Relaxed structures: Fm-3m RbBr(110) on F-43m ZnTe(110)

3 cells of RbBr(110) on 4 of ZnTe(110), with [1-1-2] along [1-10]; the film is strained by +2.5% and +2.5% in the plane and −1.9% along its normal. The learned potential PET-MAD placed the film on the substrate, for up to three pairs of terminations. DFT then relaxed up to 6 Å on each side of the interface, with the rest of the substrate held and the rest of the film rigid, and the same atoms of each slab alone.

The interface (24 Br, 24 Rb, 36 Te and 36 Zn atoms), relaxed in r2SCAN+rVV10:
120
Lattice="8.606 0 0 0 12.1707 0 0 0 50.4" pbc="T T F"
Te 2.148 4.4 6.698
Te 6.451 4.4 6.698
Te 2.148 10.485 6.698
Te 6.451 10.485 6.698
Zn 4.298 5.62 7.426
Zn 8.601 5.62 7.426
Zn 4.298 11.705 7.426
Zn 8.601 11.705 7.426
Zn 2.15 3.059 8.959
Zn 6.453 3.059 8.959
Zn 2.15 9.144 8.959
Zn 6.453 9.144 8.959
Te 4.3 1.528 9.063
Te 8.603 1.528 9.063
Te 4.3 7.613 9.063
Te 8.603 7.613 9.063
Te 2.152 4.547 11.167
Te 6.455 4.547 11.167
Zn 0.001 6.075 11.21
Zn 4.304 6.075 11.21
Te 2.152 10.633 11.167
Te 6.455 10.633 11.167
Zn 0.001 12.16 11.21
Zn 4.304 12.16 11.21
Te 0 1.521 13.333
Te 4.303 1.521 13.333
Zn 2.151 3.043 13.333
Zn 6.455 3.043 13.333
Te 0 7.607 13.333
Te 4.303 7.607 13.333
Zn 2.151 9.128 13.333
Zn 6.455 9.128 13.333
Zn 0 0 15.485
Zn 4.303 0 15.485
Te 2.151 4.564 15.485
Te 6.455 4.564 15.485
Zn 0 6.085 15.485
Zn 4.303 6.085 15.485
Te 2.151 10.649 15.485
Te 6.455 10.649 15.485
Te 0 1.521 17.636
Te 4.303 1.521 17.636
Zn 2.151 3.043 17.636
Zn 6.455 3.043 17.636
Te 0 7.607 17.636
Te 4.303 7.607 17.636
Zn 2.151 9.128 17.636
Zn 6.455 9.128 17.636
Te 2.147 4.564 19.806
Te 6.452 4.572 19.778
Zn 0.004 6.086 19.773
Zn 4.292 6.094 19.809
Te 2.159 10.603 19.821
Te 6.449 10.646 19.786
Zn 0.022 12.145 19.76
Zn 4.284 12.154 19.751
Te 0.028 1.547 21.886
Te 4.267 1.587 21.852
Zn 6.462 3.043 21.931
Te 8.592 7.639 21.916
Zn 6.385 9.117 21.948
Te 4.299 7.535 22.016
Zn 2.196 9.11 22.041
Zn 2.139 3.152 22.061
Zn 4.295 11.746 23.42
Zn 8.592 5.626 23.525
Zn 8.596 11.746 23.54
Te 6.456 4.352 24.166
Zn 4.358 5.934 24.15
Te 6.425 10.524 24.162
Te 2.146 4.485 24.321
Te 2.162 10.555 24.252
Br 4.725 7.001 26.336
Rb 1.666 7.98 27.024
Rb 8.274 3.304 27.109
Br 2.325 1.448 27.289
Rb 4.919 11.6 27.312
Br 7.75 9.905 27.555
Br 6.359 1.741 29.439
Rb 3.511 3.718 29.406
Br 0.593 5.681 29.359
Rb 6.284 7.731 29.473
Br 3.412 9.672 29.543
Rb 0.673 11.837 29.605
Br 2.02 1.674 31.871
Rb 7.757 3.702 31.871
Br 4.888 5.731 31.871
Rb 2.02 7.759 31.871
Br 7.757 9.788 31.871
Rb 4.888 11.816 31.871
Br 6.323 1.674 34.249
Rb 3.454 3.702 34.249
Br 0.586 5.731 34.249
Rb 6.323 7.759 34.249
Br 3.454 9.788 34.249
Rb 0.586 11.816 34.249
Br 2.02 1.674 36.628
Rb 7.757 3.702 36.628
Br 4.888 5.731 36.628
Rb 2.02 7.759 36.628
Br 7.757 9.788 36.628
Rb 4.888 11.816 36.628
Br 6.323 1.674 39.006
Rb 3.454 3.702 39.006
Br 0.586 5.731 39.006
Rb 6.323 7.759 39.006
Br 3.454 9.788 39.006
Rb 0.586 11.816 39.006
Br 2.023 1.672 41.441
Rb 7.766 3.702 41.428
Br 4.891 5.729 41.441
Rb 2.029 7.759 41.428
Br 7.76 9.786 41.441
Rb 4.897 11.816 41.428
Br 6.333 1.676 43.691
Rb 3.459 3.698 43.678
Br 0.596 5.733 43.691
Rb 6.328 7.755 43.678
Br 3.464 9.79 43.691
Rb 0.591 11.812 43.678

The strained slab of Fm-3m RbBr(110) alone (24 Br and 24 Rb atoms), relaxed in r2SCAN+rVV10:
48
Lattice="8.606 0 0 0 12.1707 0 0 0 30.24" pbc="T T F"
Br 2.018 1.68 6.856
Rb 7.764 3.7 6.886
Br 4.896 5.734 6.859
Rb 2.041 7.746 6.882
Br 7.762 9.794 6.858
Rb 4.893 11.824 6.886
Br 6.319 1.677 9.137
Rb 3.452 3.704 9.123
Br 0.583 5.739 9.134
Rb 6.323 7.772 9.125
Br 3.445 9.799 9.13
Rb 0.583 11.82 9.123
Br 2.006 1.687 11.563
Rb 7.743 3.715 11.563
Br 4.874 5.743 11.563
Rb 2.006 7.772 11.563
Br 7.743 9.8 11.563
Rb 4.874 11.829 11.563
Br 6.309 1.687 13.942
Rb 3.44 3.715 13.942
Br 0.571 5.743 13.942
Rb 6.309 7.772 13.942
Br 3.44 9.8 13.942
Rb 0.571 11.829 13.942
Br 2.006 1.687 16.32
Rb 7.743 3.715 16.32
Br 4.874 5.743 16.32
Rb 2.006 7.772 16.32
Br 7.743 9.8 16.32
Rb 4.874 11.829 16.32
Br 6.309 1.687 18.699
Rb 3.44 3.715 18.699
Br 0.571 5.743 18.699
Rb 6.309 7.772 18.699
Br 3.44 9.8 18.699
Rb 0.571 11.829 18.699
Br 2.009 1.685 21.133
Rb 7.752 3.715 21.12
Br 4.877 5.742 21.133
Rb 2.015 7.772 21.12
Br 7.746 9.799 21.133
Rb 4.883 11.829 21.12
Br 6.319 1.689 23.384
Rb 3.445 3.711 23.37
Br 0.582 5.746 23.384
Rb 6.314 7.768 23.37
Br 3.45 9.803 23.384
Rb 0.577 11.825 23.37
